Relaxed point defects in FePd13 (C2/m)

Each is one defect in a periodic cell, named by the atoms that it adds and removes. Nearby atoms may have rearranged, and its site needn't be the most stable one. Unless it was free, the lattice is the bulk crystal's, which may come from another functional.

One Fe vacancy (Fe3Pd52, net moment 27.9 μB), relaxed in r2SCAN:
55
Lattice="1.0786 -7.6309 -5.1928 0 15.2619 0 10.7499 0 -0.0397" pbc="T T T"
Pd 3.885 -3.808 -4.577
Pd 9.265 0 -4.592
Pd 3.885 3.808 -4.577
Pd 9.313 7.631 -4.534
Pd 5.376 -6.105 -4.297
Pd 10.776 -5.354 -4.286
Pd 10.782 -2.281 -4.297
Pd 5.404 -1.525 -4.272
Pd 5.404 1.525 -4.272
Pd 10.782 2.281 -4.297
Pd 10.776 5.354 -4.286
Pd 5.376 6.105 -4.297
Pd 8.014 -5.154 -3.663
Pd 8.014 5.154 -3.663
Pd 2.607 6.304 -3.693
Pd 2.607 8.958 -3.693
Pd 8.032 -2.448 -3.642
Pd 2.641 -1.348 -3.634
Pd 2.641 1.348 -3.634
Pd 8.032 2.448 -3.642
Pd 1.824 -3.828 -2.99
Pd 7.216 0 -2.982
Pd 1.824 3.828 -2.99
Pd 7.194 7.631 -3.035
Pd 5.914 -3.815 -2.616
Pd 11.272 0 -2.621
Pd 5.914 3.815 -2.616
Pd 0.556 7.631 -2.611
Pd 4.613 7.631 -2.251
Pd 4.635 0 -2.197
Pd 10.004 3.803 -2.243
Pd 10.004 11.459 -2.243
Pd 3.815 2.477 -1.569
Pd 3.796 5.183 -1.591
Pd 9.188 6.283 -1.599
Pd 9.188 8.979 -1.599
Pd 3.796 10.079 -1.591
Pd 3.815 12.785 -1.569
Pd 9.222 -1.327 -1.54
Pd 9.222 1.327 -1.54
Pd 6.425 6.106 -0.961
Pd 6.425 9.155 -0.961
Pd 6.453 1.526 -0.936
Pd 1.053 2.277 -0.946
Pd 1.046 5.35 -0.935
Pd 1.046 9.912 -0.935
Pd 1.053 12.985 -0.946
Pd 6.453 13.736 -0.936
Pd 2.516 0 -0.698
Pd 7.944 3.823 -0.655
Pd 7.944 11.439 -0.655
Pd 2.564 7.631 -0.641
Fe 5.375 3.838 -0.02
Fe 0 7.631 0
Fe 5.375 11.424 -0.02

One Pd vacancy (Fe4Pd51, net moment 30.7 μB), relaxed in r2SCAN:
55
Lattice="1.0786 -7.6309 -5.1928 0 15.2619 0 10.7499 0 -0.0397" pbc="T T T"
Fe 6.432 -3.818 -5.198
Fe 6.432 3.818 -5.198
Pd 3.889 -3.734 -4.584
Pd 9.254 0 -4.55
Pd 3.889 3.734 -4.584
Pd 9.333 7.631 -4.618
Pd 5.474 -1.429 -4.408
Pd 5.474 1.429 -4.408
Pd 10.746 -5.295 -4.308
Pd 10.819 -2.263 -4.307
Pd 10.819 2.263 -4.307
Pd 10.746 5.295 -4.308
Pd 5.29 5.993 -3.946
Pd 5.29 9.269 -3.946
Pd 8.065 -2.378 -3.804
Pd 2.765 -1.341 -3.758
Pd 2.765 1.341 -3.758
Pd 8.065 2.378 -3.804
Pd 7.964 -5.063 -3.556
Pd 7.964 5.063 -3.556
Pd 2.569 6.277 -3.572
Pd 2.569 8.985 -3.572
Pd 7.203 7.631 -3.179
Pd 1.848 -3.752 -2.974
Pd 1.848 3.752 -2.974
Pd 7.183 0 -2.873
Pd 11.207 7.631 -2.664
Pd 5.895 -3.547 -2.6
Pd 0.662 0 -2.589
Pd 5.895 3.547 -2.6
Pd 4.606 0 -2.266
Pd 10.015 3.801 -2.233
Pd 10.015 11.461 -2.233
Pd 9.203 -1.351 -1.624
Pd 9.203 1.351 -1.624
Pd 3.882 5.127 -1.642
Pd 9.145 6.283 -1.563
Pd 9.145 8.979 -1.563
Pd 3.882 10.135 -1.642
Pd 3.736 2.372 -1.434
Pd 3.736 12.89 -1.434
Pd 6.393 6.127 -1.15
Pd 6.393 9.135 -1.15
Pd 1.081 5.39 -1.017
Pd 2.723 7.631 -0.978
Pd 1.081 9.872 -1.017
Pd 1.044 2.272 -0.879
Pd 1.044 12.99 -0.879
Pd 6.318 1.438 -0.742
Pd 7.89 3.763 -0.704
Pd 7.89 11.499 -0.704
Pd 6.318 13.824 -0.742
Pd 2.641 0 -0.474
Fe 0.023 0 -0.028
Fe 0.057 7.631 -0.023
